Relaxed point defects in La2Si2O7 (P21/c)

Each is one defect in a periodic cell, named by the atoms that it adds and removes. Nearby atoms may have rearranged, and its site needn't be the most stable one. Unless it was free, the lattice is the bulk crystal's, which may come from another functional.

One interstitial Co atom (CoLa16O56Si16, charge +2, atomic moments summing to 2.9 μB), loosely relaxed in r2SCAN:
89
Lattice="5.4439 -8.7944 0.0036 5.4439 8.7944 0.0036 0.0839 0 13.1854" pbc="T T T"
Si 1.502 -2.287 0.336
Si 6.98 -2.25 0.373
O 5.586 -2.946 0.82
O 1.539 -0.721 0.786
O 5.583 5.716 0.783
O 7.152 -0.69 0.935
O 2.724 -3.165 1.024
O 8.206 -3.106 1.065
La 6.765 3.442 1.146
La 6.913 -5.327 1.183
O 3.651 2.332 1.226
Co 9.151 -0.055 1.302
O 8.999 1.971 1.262
O 6.125 1.481 2.149
O 6.27 -7.28 2.216
Si 1.154 -0.065 2.229
Si 6.643 -0.009 2.376
O 5.103 8.099 2.593
La 4.036 -2.729 3.037
O 5.46 -0.773 3.151
O 8.036 -0.079 3.232
La 4.135 5.884 3.152
O 2.363 -0.342 3.285
O 5.525 -4.703 3.39
O 2.686 3.658 3.432
O 8.135 3.683 3.376
O 5.513 3.926 3.386
La 4.05 1.654 3.545
La 9.604 1.846 3.733
Si 6.877 4.298 4.211
O 7.09 5.895 4.162
Si 6.893 -4.471 4.266
O 7.308 -2.913 4.356
O 4.525 6.818 5.344
O 4.357 -2.042 5.353
La 6.827 -0.936 5.444
La 1.468 -1.022 5.512
O 5.587 1.29 5.504
O 5.595 -7.608 5.557
O 6.729 -5.165 5.725
O 6.81 3.711 5.722
O 2.733 1.33 5.802
O 8.186 1.404 5.824
Si 1.356 2.092 6.239
Si 6.791 2.164 6.226
Si 4.243 6.682 6.937
Si 4.237 -2.156 6.963
O 8.328 -1.306 7.366
O 4.207 5.133 7.415
O 4.275 -3.687 7.486
O 2.886 -1.37 7.454
O 5.496 -1.28 7.568
O 5.483 7.504 7.649
O 6.516 -6.808 7.823
La 9.65 0.932 7.812
La 4.215 0.966 7.792
O 6.487 2.051 7.804
O 3.671 2.928 8.831
O 9.111 2.89 8.864
Si 4.067 4.492 8.907
Si 4.084 -4.349 8.963
La 1.475 -1.705 9.664
La 6.877 -1.676 9.653
O 2.855 -3.684 9.794
O 8.297 -3.628 9.762
O 5.432 4.699 9.786
O 5.432 -4.151 9.87
O 2.927 0.309 9.945
O 8.376 0.271 10.026
O 5.517 0.74 9.996
O 5.49 -8.004 10.09
La 6.962 -6.096 10.096
La 6.895 2.731 10.095
Si 4.285 0.071 10.824
O 4.672 -1.498 10.882
Si 9.742 0.03 10.874
O 4.737 7.286 10.951
O 1.874 -2.418 11.943
La 4.16 -3.439 12.003
O 7.341 -2.304 11.979
La 4.17 5.306 11.962
O 2.828 3.095 12.141
O 8.268 3.048 12.21
O 4.127 0.692 12.321
O 9.574 0.601 12.442
O 5.409 3.051 12.41
O 5.389 -5.75 12.577
Si 4.055 2.227 12.828
Si 9.49 2.206 12.872

One interstitial Co atom (CoLa16O56Si16, charge +4, atomic moments summing to 1 μB), loosely relaxed in r2SCAN:
89
Lattice="5.4439 -8.7944 0.0036 5.4439 8.7944 0.0036 0.0839 0 13.1854" pbc="T T T"
Si 7.049 -1.991 0.289
Si 1.5 -2.338 0.353
O 1.504 -0.749 0.724
O 6.926 -0.356 0.743
O 5.887 -2.944 0.856
O 5.624 5.645 0.903
O 2.785 -3.152 1.008
La 6.936 -5.295 1.143
O 8.528 -2.124 1.089
O 3.722 2.411 1.225
La 6.7 3.435 1.15
O 8.939 1.601 1.33
Co 8.884 -0.267 1.358
O 6.24 -7.228 2.129
Si 1.095 -0.016 2.108
Si 6.485 0.05 2.326
O 10.391 -0.549 2.404
O 6.128 1.584 2.379
O 8.001 -0.23 2.983
La 4.002 -2.754 3.079
O 5.36 -0.762 3.097
O 2.181 -0.339 3.261
O 8.114 3.698 3.341
O 2.67 3.756 3.342
La 4.169 5.886 3.26
O 5.497 -4.713 3.399
O 5.466 3.923 3.478
La 4.017 1.73 3.614
La 9.61 1.908 3.78
Si 6.878 -4.44 4.244
Si 6.87 4.276 4.242
O 7.051 5.883 4.196
O 7.272 -2.879 4.331
O 4.489 6.902 5.341
O 4.342 -2.08 5.364
O 5.588 -7.573 5.546
La 1.486 -1 5.547
La 6.794 -0.981 5.505
O 5.557 1.264 5.527
O 6.794 -5.161 5.691
O 8.161 1.302 5.719
O 6.878 3.657 5.74
O 2.726 1.308 5.809
Si 1.361 2.106 6.237
Si 6.806 2.102 6.211
Si 4.247 6.705 6.947
Si 4.234 -2.209 6.977
O 8.323 -1.313 7.401
O 4.249 5.143 7.379
O 4.292 -3.733 7.513
O 2.894 -1.413 7.471
O 5.505 -1.336 7.566
O 5.495 7.531 7.635
O 6.502 -6.784 7.817
La 4.239 0.911 7.802
La 9.643 0.948 7.815
O 6.592 1.926 7.8
O 3.718 2.907 8.778
O 9.106 2.871 8.899
Si 4.107 4.475 8.862
Si 4.116 -4.382 8.996
La 1.504 -1.745 9.632
La 6.902 -1.699 9.642
O 8.342 -3.653 9.736
O 5.477 4.664 9.746
O 5.462 -4.194 9.912
O 2.912 -3.697 9.851
O 2.949 0.245 9.95
O 5.522 0.678 10.007
O 5.471 -7.919 10.14
La 7.013 -6.097 10.056
O 8.363 0.284 10.052
La 6.927 2.645 10.115
O 4.764 7.274 10.775
Si 4.291 0.036 10.865
Si 9.752 0.013 10.851
O 4.698 -1.522 11.046
O 7.481 -2.258 11.948
La 4.318 5.346 11.862
La 4.128 -3.529 12.006
O 1.743 -2.571 11.953
O 2.834 3.193 12.165
O 4.084 0.751 12.315
O 8.242 2.874 12.336
O 5.424 3.073 12.366
O 9.609 0.432 12.483
O 5.314 -5.835 12.772
Si 4.058 2.286 12.811
Si 9.471 2.018 12.951
